Relaxed structures from a DFT study of aniline adsorbed on fluorinated bixbyite In2O3(111), with 3.4 bridging F per nm²

They can include metastable forms and reference structures, such as a clean host or a free molecule. Learned potentials proposed many of the starting structures, and made any amorphous part.

A slab (C6F12H7In48NO66), relaxed in r2SCAN+rVV10 with the first 43 atoms held:
140
Lattice="14.3236 0 0 -7.1618 12.4046 0 0 0 30" pbc="T T F"
F 4.151 0.143 5.001
F 12.12 3.526 5
F 5.206 8.733 5
F -0.077 6.39 5.285
F 1.662 9.144 5.285
F -1.592 9.274 5.285
O 3.451 6.006 5.653
O -3.689 6.41 5.653
O 0.231 12.391 5.653
O 8.844 3.03 5.839
O 5.36 3.228 5.839
O 7.274 6.145 5.839
O 10.521 0.148 5.889
O 2.026 3.216 5.889
O 8.93 9.039 5.889
In -1.907 5.341 6.19
In 3.485 8.084 6.189
In -1.586 11.382 6.19
In 3.672 1.929 6.34
In 7.034 1.99 6.258
In 10.812 2.217 6.339
In 9.079 5.097 6.258
In 5.365 5.315 6.258
In 6.994 8.256 6.339
In -0.003 8.269 6.433
In 1.715 5.209 6.535
In -3.512 8.311 6.535
In 1.789 11.287 6.535
In 0.351 2.24 6.654
In -5.401 10.977 6.654
In 5.042 11.591 6.654
O 1.878 0.639 6.799
O 12.827 1.309 6.797
O 6.772 10.455 6.797
O -0.246 4.362 7.107
O 3.502 10.012 7.106
O -3.265 10.432 7.107
O 5.278 0.785 7.202
O 11.001 4.179 7.202
O 5.2 7.438 7.201
O -1.668 7.31 7.318
O 1.661 7.307 7.317
O -0.001 10.191 7.318
O 7.332 2.221 8.34
O 5.459 4.939 8.324
O 8.72 5.179 8.336
O 3.482 2.352 8.526
O 7.451 8.205 8.533
O 10.544 1.833 8.57
O 1.936 4.879 8.705
O -3.918 8.274 8.701
O 1.966 11.652 8.728
O 0.295 2.031 8.829
O -5.562 11.138 8.82
O 5.263 11.654 8.834
In 2.06 0.871 9.125
In 6.883 10.179 9.142
In 5.414 1.299 9.197
In 12.546 1.355 9.15
In 10.486 4.023 9.211
In 5.577 7.065 9.205
In 0.002 4.155 9.309
In -3.586 10.326 9.3
In 3.575 10.34 9.325
In 7.16 4.11 9.364
In 3.825 4.225 9.457
In 1.786 6.93 9.468
In 8.899 6.963 9.46
In -2.07 7.392 9.468
In 0.271 10.488 9.479
In 8.762 1.18 9.561
O -0.299 6.257 9.787
O 1.906 9.028 9.787
O -1.614 9.542 9.769
O -1.917 3.402 9.921
O 5.19 9.043 9.93
O -3.27 12.377 9.906
O 6.868 0.075 10.131
O 10.831 5.906 10.122
O 3.775 6.421 10.105
O 5.59 3.043 10.385
O 8.879 3.265 10.405
O 7 6.012 10.377
O 1.66 0.998 11.263
O 12.686 0.972 11.301
O 7.204 10.474 11.264
O 0.261 3.966 11.52
O 3.327 4.096 11.464
O 9.026 7.457 11.466
O -3.91 10.196 11.477
O 3.628 10.678 11.525
O 9.076 0.751 11.653
O 1.512 6.978 11.773
O -1.904 7.628 11.769
O 0.352 10.242 11.754
In -0.34 6.088 11.988
In 2.093 9.097 11.986
In -1.787 9.684 11.964
In -1.683 3.115 12.081
In 5.371 9.421 12.098
In -7.127 12.403 12.137
In -3.726 12.366 12.057
In 7.173 0.045 12.304
In 3.517 6.074 12.29
In 10.646 6.329 12.306
In 1.89 2.953 12.448
In 8.74 9.29 12.41
In 10.958 0.223 12.459
In 8.943 2.956 12.493
In 5.208 3.194 12.458
In 7.278 6.287 12.456
O 3.807 8.136 12.736
O -1.892 11.637 12.705
O -1.994 5.102 12.787
O 7.011 2.154 12.918
O 10.909 2.343 12.924
O 8.954 5.053 12.889
O 5.458 5.257 12.883
O 3.644 1.858 13.011
O 6.928 8.311 13.001
F 0.089 1.896 13.32
F -5.51 11.44 13.304
F 5.653 11.435 13.287
F 2.173 4.803 13.645
F -4.129 8.155 13.642
F 3.058 12.015 14.255
N 0.464 11.683 14.533
C 1.403 9.443 14.7
H 2.399 9.88 14.691
C 0.288 10.293 14.716
H 1.449 11.966 14.671
H 2.099 7.419 14.809
C 1.227 8.062 14.797
C -0.048 7.509 14.89
C -1.153 8.358 14.936
C -0.991 9.74 14.855
H -1.852 10.395 14.915
H -0.172 6.436 14.996
H -2.155 7.956 15.032
H -0.192 12.241 15.068

A slab (C6F12H7In48NO66), relaxed in r2SCAN+rVV10 with the first 43 atoms held:
140
Lattice="14.3236 0 0 -7.1618 12.4046 0 0 0 30" pbc="T T F"
F 4.151 0.143 5.001
F 12.12 3.526 5
F 5.206 8.733 5
F -0.077 6.39 5.285
F 1.662 9.144 5.285
F -1.592 9.274 5.285
O 3.451 6.006 5.653
O -3.689 6.41 5.653
O 0.231 12.391 5.653
O 8.844 3.03 5.839
O 5.36 3.228 5.839
O 7.274 6.145 5.839
O 10.521 0.148 5.889
O 2.026 3.216 5.889
O 8.93 9.039 5.889
In -1.907 5.341 6.19
In 3.485 8.084 6.189
In -1.586 11.382 6.19
In 3.672 1.929 6.34
In 7.034 1.99 6.258
In 10.812 2.217 6.339
In 9.079 5.097 6.258
In 5.365 5.315 6.258
In 6.994 8.256 6.339
In -0.003 8.269 6.433
In 1.715 5.209 6.535
In -3.512 8.311 6.535
In 1.789 11.287 6.535
In 0.351 2.24 6.654
In -5.401 10.977 6.654
In 5.042 11.591 6.654
O 1.878 0.639 6.799
O 12.827 1.309 6.797
O 6.772 10.455 6.797
O -0.246 4.362 7.107
O 3.502 10.012 7.106
O -3.265 10.432 7.107
O 5.278 0.785 7.202
O 11.001 4.179 7.202
O 5.2 7.438 7.201
O -1.668 7.31 7.318
O 1.661 7.307 7.317
O -0.001 10.191 7.318
O 7.313 2.256 8.323
O 5.451 4.948 8.328
O 8.709 5.209 8.324
O 10.555 1.842 8.533
O 3.478 2.341 8.533
O 7.444 8.22 8.536
O 1.932 4.873 8.706
O -3.911 8.292 8.711
O 1.971 11.64 8.708
O 0.294 2.024 8.837
O -5.559 11.132 8.837
O 5.256 11.649 8.835
In 2.057 0.864 9.145
In 6.877 10.187 9.147
In 5.418 1.294 9.202
In 12.541 1.35 9.152
In 10.491 4.04 9.2
In 5.564 7.066 9.206
In -0.001 4.146 9.32
In -3.572 10.328 9.324
In 3.564 10.33 9.319
In 7.159 4.137 9.367
In 8.756 1.204 9.452
In 3.822 4.219 9.454
In 1.778 6.921 9.476
In 8.896 6.983 9.457
In -2.061 7.399 9.48
In 0.27 10.486 9.48
O -0.295 6.244 9.796
O 1.893 9.02 9.806
O -1.606 9.544 9.809
O -1.926 3.392 9.933
O 5.18 9.042 9.927
O -3.264 12.374 9.916
O 6.886 0.064 10.101
O 10.819 5.919 10.099
O 3.765 6.423 10.119
O 5.598 3.044 10.38
O 8.885 3.327 10.378
O 6.998 6.038 10.381
O 1.661 0.96 11.296
O 12.653 0.955 11.299
O 7.158 10.481 11.293
O 3.326 4.079 11.45
O 9.132 0.852 11.457
O 0.252 3.941 11.538
O 9.033 7.492 11.466
O 3.617 10.655 11.533
O -3.88 10.228 11.551
O 1.498 6.951 11.816
O -1.92 7.591 11.754
O 0.381 10.241 11.802
In -0.367 6.055 12.005
In 2.085 9.071 12.013
In -1.748 9.69 12.027
In -1.705 3.054 12.096
In 5.356 9.396 12.087
In -3.65 12.373 12.073
In 7.158 12.401 12.17
In 7.327 0.049 12.282
In 3.505 6.045 12.306
In 10.636 6.311 12.268
In 10.841 0.181 12.44
In 1.899 2.916 12.43
In 8.729 9.31 12.431
In 8.968 2.961 12.456
In 5.236 3.171 12.457
In 7.276 6.288 12.459
O 3.802 8.12 12.744
O -1.762 11.716 12.717
O -2.041 5.036 12.761
O 7.062 2.143 12.878
O 8.957 5.056 12.873
O 5.462 5.241 12.881
O 3.664 1.852 13.012
O 10.893 2.252 13.015
O 6.918 8.31 13.009
F 0.057 1.877 13.336
F 5.495 11.516 13.338
F -5.594 11.396 13.351
F 2.269 4.669 13.681
F -4.191 8.108 13.713
F 1.948 11.944 13.663
N -1.735 9.275 14.316
H -2.628 8.793 14.458
C -0.591 8.537 14.702
H -1.757 10.222 14.683
H -1.63 6.65 14.756
C -0.673 7.152 14.847
H 0.709 10.264 14.762
C 0.635 9.185 14.864
C 0.471 6.421 15.157
C 1.769 8.441 15.185
H 0.404 5.346 15.274
C 1.695 7.06 15.323
H 2.715 8.95 15.324
H 2.577 6.481 15.56

A slab (C6F12H7In48NO66), relaxed in r2SCAN+rVV10 with the first 43 atoms held:
140
Lattice="14.3236 0 0 -7.1618 12.4046 0 0 0 30" pbc="T T F"
F 4.151 0.143 5.001
F 12.12 3.526 5
F 5.206 8.733 5
F -0.077 6.39 5.285
F 1.662 9.144 5.285
F -1.592 9.274 5.285
O 3.451 6.006 5.653
O -3.689 6.41 5.653
O 0.231 12.391 5.653
O 8.844 3.03 5.839
O 5.36 3.228 5.839
O 7.274 6.145 5.839
O 10.521 0.148 5.889
O 2.026 3.216 5.889
O 8.93 9.039 5.889
In -1.907 5.341 6.19
In 3.485 8.084 6.189
In -1.586 11.382 6.19
In 3.672 1.929 6.34
In 7.034 1.99 6.258
In 10.812 2.217 6.339
In 9.079 5.097 6.258
In 5.365 5.315 6.258
In 6.994 8.256 6.339
In -0.003 8.269 6.433
In 1.715 5.209 6.535
In -3.512 8.311 6.535
In 1.789 11.287 6.535
In 0.351 2.24 6.654
In -5.401 10.977 6.654
In 5.042 11.591 6.654
O 1.878 0.639 6.799
O 12.827 1.309 6.797
O 6.772 10.455 6.797
O -0.246 4.362 7.107
O 3.502 10.012 7.106
O -3.265 10.432 7.107
O 5.278 0.785 7.202
O 11.001 4.179 7.202
O 5.2 7.438 7.201
O -1.668 7.31 7.318
O 1.661 7.307 7.317
O -0.001 10.191 7.318
O 7.314 2.256 8.323
O 5.452 4.949 8.328
O 8.71 5.21 8.324
O 10.556 1.843 8.534
O 3.479 2.341 8.533
O 7.444 8.22 8.535
O 1.933 4.874 8.706
O -3.91 8.292 8.711
O 1.972 11.64 8.708
O 0.294 2.025 8.837
O -5.558 11.132 8.837
O 5.256 11.65 8.835
In 2.058 0.865 9.144
In 6.877 10.188 9.146
In 5.418 1.295 9.201
In 12.542 1.351 9.152
In 10.492 4.041 9.2
In 5.565 7.067 9.205
In 0 4.146 9.32
In -3.572 10.328 9.324
In 3.565 10.331 9.319
In 7.16 4.137 9.367
In 8.757 1.204 9.451
In 3.823 4.219 9.453
In 1.78 6.922 9.476
In 8.897 6.984 9.457
In -2.06 7.4 9.48
In 0.271 10.487 9.48
O -0.294 6.245 9.795
O 1.894 9.021 9.806
O -1.606 9.544 9.809
O -1.925 3.393 9.933
O 5.18 9.043 9.926
O -3.263 12.374 9.916
O 6.886 0.065 10.1
O 10.821 5.92 10.1
O 3.765 6.423 10.118
O 5.599 3.045 10.379
O 8.885 3.328 10.377
O 6.999 6.039 10.381
O 1.663 0.961 11.296
O 12.655 0.957 11.299
O 7.159 10.482 11.293
O 3.327 4.08 11.45
O 9.134 0.854 11.456
O 0.253 3.942 11.537
O 9.034 7.492 11.465
O 3.619 10.657 11.533
O -3.879 10.229 11.551
O 1.5 6.953 11.815
O -1.918 7.592 11.754
O 0.382 10.243 11.8
In -0.365 6.057 12.003
In 2.087 9.073 12.013
In -1.747 9.69 12.027
In -1.703 3.056 12.096
In 5.358 9.398 12.086
In -3.649 12.374 12.073
In 7.159 12.403 12.169
In 7.328 0.05 12.28
In 3.507 6.046 12.306
In 10.637 6.313 12.27
In 10.842 0.183 12.439
In 1.9 2.918 12.43
In 8.73 9.31 12.43
In 8.969 2.962 12.455
In 5.237 3.172 12.457
In 7.278 6.289 12.458
O 3.805 8.121 12.741
O -1.761 11.717 12.717
O -2.037 5.039 12.765
O 7.063 2.144 12.877
O 8.959 5.057 12.873
O 5.464 5.242 12.88
O 3.665 1.853 13.012
O 10.895 2.254 13.014
O 6.92 8.311 13.009
F 0.059 1.879 13.335
F 5.497 11.517 13.337
F -5.593 11.397 13.351
F 2.269 4.673 13.68
F -4.189 8.107 13.712
F 1.951 11.951 13.663
N -1.734 9.275 14.316
H -2.62 8.781 14.46
C -0.577 8.555 14.701
H -1.768 10.221 14.681
H 0.694 10.303 14.749
H -1.584 6.65 14.767
C -0.635 7.169 14.853
C 0.638 9.224 14.856
C 0.523 6.459 15.162
C 1.787 8.502 15.172
H 0.476 5.385 15.285
C 1.737 7.119 15.316
H 2.725 9.028 15.303
H 2.631 6.557 15.551
